Relaxed surfaces of TcRe2O7 (I-4m2)

Miller indices refer to the conventional cell with roughly a = 3.8 Å, c = 17.5 Å. A slab's termination, or an adsorbate's site, needn't be the most stable one. Unless it was free, the lattice is the bulk crystal's, which may come from another functional.

A (001) slab (28 O, 8 Re and 4 Tc atoms, net moment 2.4 μB), relaxed in r2SCAN with the first 16 atoms held:
40
Lattice="5.4112 0 0 0 5.4115 0 0 0 30.205" pbc="T T F"
O 4.059 1.353 12.022
O 1.353 4.059 12.022
O 0 0 13.891
Re 4.057 1.353 13.865
O 2.706 2.706 13.888
Re 1.354 4.059 13.865
O 2.706 0 14.268
O 0 2.706 14.285
O 4.057 1.352 15.92
O 1.354 4.059 15.92
Tc 2.706 0 16.351
Tc 0 2.706 16.351
O 1.354 1.352 16.783
O 4.057 4.059 16.783
O 2.706 0 18.435
O 0 2.706 18.418
O 1.314 1.314 7.36
Tc 2.706 2.706 7.403
O 4.098 4.097 7.36
Tc 0 0 7.754
O 4.026 1.386 8.152
O 1.385 4.026 8.152
O 0 0 9.755
O 2.706 0 10.149
O 0 2.706 10.147
Re 4.013 1.399 10.167
O 2.706 2.706 10.164
Re 1.399 4.013 10.167
O 0 0 18.824
Re 1.352 1.354 18.835
O 2.706 2.706 18.825
Re 4.059 4.058 18.835
O 1.351 1.355 20.691
O 4.061 4.057 20.691
Re 1.353 1.353 22.479
Re 4.058 4.059 22.479
O 0 0 22.679
O 2.706 0 22.691
O 0 2.706 22.695
O 2.706 2.706 22.679

A (103) slab (56 O, 16 Re and 8 Tc atoms, net moment 3.2 μB), relaxed in r2SCAN with the first 28 atoms held:
80
Lattice="7.6528 0 0 1.9129 10.3893 0 0 0 27.7484" pbc="T T F"
O 1.914 5.784 11.836
O 5.74 5.77 11.826
O 1.914 2.631 12.04
O 5.74 2.63 12.042
Re 3.826 6.119 12.059
Re 7.654 6.12 12.058
O 1.914 0.211 12.733
O 5.74 0.197 12.723
O 3.827 7.657 13.077
O 7.653 7.657 13.077
O 3.827 5.044 13.641
O 7.653 5.042 13.639
Tc 1.914 1.934 13.874
Tc 5.74 1.934 13.874
O 3.828 2.293 14.113
O 7.652 2.293 14.113
O 1.914 9.212 14.108
Re 3.826 9.193 14.096
O 5.74 9.215 14.109
Re 7.654 9.194 14.095
O 1.914 3.656 15.016
O 5.74 3.67 15.025
O 1.914 0.516 15.232
O 5.74 0.517 15.229
Re 3.828 4.006 15.247
Re 7.652 4.006 15.248
O 3.827 8.473 15.913
O 7.653 8.486 15.922
O 7.428 9.601 6.999
O 4.088 6.841 7.588
O 7.892 6.812 7.796
Tc 2.194 6.491 7.983
O 1.987 8.583 8.151
Tc 5.965 6.691 8.254
Re 7.595 8.646 8.38
O 5.507 8.659 8.545
O 2.062 4.943 8.91
O 5.822 5.013 8.968
Re 3.703 8.236 9.019
O 1.885 2.337 9.578
O 5.699 2.319 9.686
O 7.669 9.802 9.857
O 3.624 9.821 9.968
Tc 1.936 4.037 10.524
O 7.651 7.064 10.532
O 3.862 7.225 10.513
Tc 5.765 4.056 10.569
O 3.771 0.909 10.875
Re 5.729 0.948 10.878
Re 1.885 1.016 10.877
O 3.843 4.427 10.901
O 7.675 4.38 10.945
O 7.634 1.002 10.954
O 7.662 5.556 16.248
O 3.805 5.532 16.287
O 3.81 2.857 16.789
O 7.623 2.936 16.802
O 1.893 10.12 17.101
Tc 7.717 10.112 17.13
Tc 3.731 10.17 17.089
O 3.827 0.114 17.247
O 5.725 7.024 17.367
O 1.902 7.08 17.385
Re 3.822 7.113 17.386
Re 7.653 7.06 17.381
O 1.705 1.507 18.153
O 5.864 1.485 18.348
Re 3.666 1.714 18.386
O 3.84 8.724 18.359
O 7.597 8.684 18.386
Re 7.503 2.397 18.51
O 7.645 5.81 18.909
O 3.792 6.104 19.04
O 3.76 3.397 19.325
Re 7.235 4.334 19.822
O 3.739 0.878 19.859
O 0.825 2.939 20.095
Re 3.949 4.869 20.29
O 5.723 4.617 20.878
O 2.83 4.973 21.56

A (114) slab (42 O, 12 Re and 6 Tc atoms, net moment 3.5 μB), relaxed in r2SCAN with the first 35 atoms held:
60
Lattice="5.4115 0 0 -2.7058 10.2115 0 0 0 30.2679" pbc="T T F"
O 2.706 0.953 11.534
O 2.706 6.229 11.64
O 0 1.276 11.736
O -1.353 8.865 11.692
O 0 6.563 11.849
O 1.352 4.125 11.922
Re 1.353 0.218 12.668
Tc 0 3.043 12.839
Re 1.353 5.867 13.011
O 1.352 1.96 13.757
O 2.706 9.734 13.83
O 0 4.809 13.943
O 1.353 7.432 13.986
O 0 10.068 14.039
O 2.706 5.132 14.145
O 4.059 2.692 14.215
Re 1.353 8.995 14.965
Tc 2.706 1.609 15.134
Re 4.059 4.435 15.303
O 4.059 0.526 16.053
O 0 8.297 16.123
O 2.706 3.361 16.229
O -1.353 5.998 16.281
O 2.706 8.62 16.325
O 0 3.696 16.438
O 1.352 1.258 16.511
Re -1.353 7.562 17.257
Tc 0 0.175 17.428
Re 1.353 3 17.6
O -1.354 9.304 18.346
O 2.706 6.866 18.419
O 0 1.942 18.532
O 1.353 4.564 18.575
O 0 7.201 18.628
O 2.706 2.265 18.734
O -2.434 9.716 7.036
O 1.139 7.696 7.414
Re 1.995 9.072 8.254
Tc 0.125 6.568 8.72
O 4.311 0.408 9.21
O 1.316 5.299 9.191
O 2.862 2.887 9.395
O -1.389 5.621 9.539
O 2.934 8.141 9.455
O 0.192 8.237 9.607
Tc 2.606 4.562 10.402
Re 3.862 1.747 10.474
Re -1.209 7.309 10.679
O 4.064 3.464 11.4
O 1.419 9.97 18.835
Re 1.454 6.169 19.581
Re 3.855 1.407 19.77
Tc -0.087 8.788 19.877
O 2.779 5.345 20.72
O 1.299 7.682 20.696
O 0.125 5.315 20.808
O 2.907 0.277 20.882
O 4.027 2.84 21.063
Re 4.129 4.565 21.573
O 4.094 4.737 23.26

A (100) slab (84 O, 24 Re and 12 Tc atoms, net moment 0.7 μB), relaxed in r2SCAN:
120
Lattice="7.6528 0 0 0 17.3197 0 0 0 24.0885" pbc="T T F"
O 5.451 2.653 6.718
O 3.813 8.137 6.656
O 1.611 2.808 6.815
O 5.614 6.433 6.805
O 3.53 0.842 7.106
O 7.439 0.783 7.103
Re 7.152 2.61 7.157
Re 3.333 2.682 7.174
O 0.024 8.152 7.204
O 1.838 14.583 7.186
O 5.763 14.578 7.228
O 3.684 4.557 7.368
O 1.764 6.462 7.407
O 7.283 4.491 7.494
Tc 5.648 8.327 7.543
Tc 2.039 8.45 7.528
O 5.663 10.383 7.521
O 2.005 10.465 7.494
Re 3.75 6.408 7.669
Re 7.345 6.317 7.775
Tc 3.808 0.11 8.912
Tc 7.623 0.089 8.937
Re 1.889 14.874 8.851
Re 5.708 14.851 8.9
O 3.797 15.397 8.903
O 1.882 16.893 8.874
O 5.707 16.889 8.862
O 0.012 2.181 9.027
O 3.886 2.214 9.02
O 7.626 15.385 8.998
O 1.918 12.883 9.112
O 5.693 12.866 9.131
Re 1.892 11.113 9.182
Re 5.715 11.082 9.181
O 7.641 11.075 9.182
O 1.793 8.909 9.349
O 3.808 11.02 9.302
O 5.786 8.915 9.397
O 3.779 6.221 9.462
O 0.075 6.315 9.513
O 1.938 14.834 10.778
O 5.68 14.85 10.819
O 3.857 0.43 10.855
O 7.626 0.442 10.882
O 1.904 2.445 10.984
Re 0.007 2.484 11.022
Re 3.835 2.477 11.015
O 5.774 2.464 11.023
O 1.874 10.662 11.107
O 5.759 10.666 11.117
O 0.017 4.332 11.256
O 3.831 4.316 11.253
O 5.756 6.557 11.349
O 3.83 8.207 11.305
Tc 1.916 8.619 11.29
Tc 5.747 8.626 11.296
Re 3.836 6.148 11.381
O 1.92 6.563 11.438
O 0.006 8.215 11.428
Re 0.013 6.16 11.45
Re 1.9 14.82 12.638
Re 5.73 14.808 12.708
O 3.81 15.217 12.739
O 7.646 15.223 12.651
O 1.907 16.875 12.661
O 1.896 12.992 12.833
O 5.735 12.975 12.836
O 5.735 16.866 12.783
Tc 3.819 17.286 12.793
Tc 7.65 17.279 12.798
O 0.039 2.003 12.982
O 3.807 2.006 12.972
O 0.009 11.105 13.105
Re 1.906 11.144 13.067
O 3.792 11.124 13.066
Re 5.73 11.136 13.074
O 1.94 9.102 13.206
O 5.709 9.09 13.233
O 3.886 6.19 13.27
O 7.628 6.175 13.31
O 5.787 14.881 14.627
O 1.837 14.975 14.576
O 0.12 0.249 14.74
O 3.78 0.256 14.691
O 5.758 2.36 14.786
O 1.924 2.415 14.907
Re 3.851 2.422 14.907
Re 0.021 2.453 14.907
O 3.873 4.206 14.957
O 7.648 4.223 14.977
O 1.94 6.725 15.091
O 1.901 10.841 15.062
O 5.68 10.874 15.069
Re 0.024 6.214 15.238
Re 3.858 6.191 15.189
O 5.769 6.738 15.186
O 0.031 8.233 15.214
O 3.859 8.229 15.227
Tc 1.943 8.748 15.151
Tc 5.758 8.77 15.176
Re 2.221 14.976 16.314
Re 5.815 15.067 16.42
Tc 3.918 16.987 16.546
O 3.903 1.723 16.567
O 7.561 1.805 16.594
O 2.282 13.151 16.594
Tc 7.526 17.109 16.561
O 5.882 13.217 16.721
O 0.149 15.121 16.682
O 0.075 5.923 16.902
O 3.802 5.919 16.861
Re 2.414 11.27 16.932
Re 6.233 11.342 16.915
O 1.889 16.812 16.885
O 2.126 9.443 16.985
O 6.036 9.501 16.982
O 0.302 11.467 17.273
O 3.952 15.093 17.284
O 4.115 11.313 17.371
O 5.753 16.797 17.432
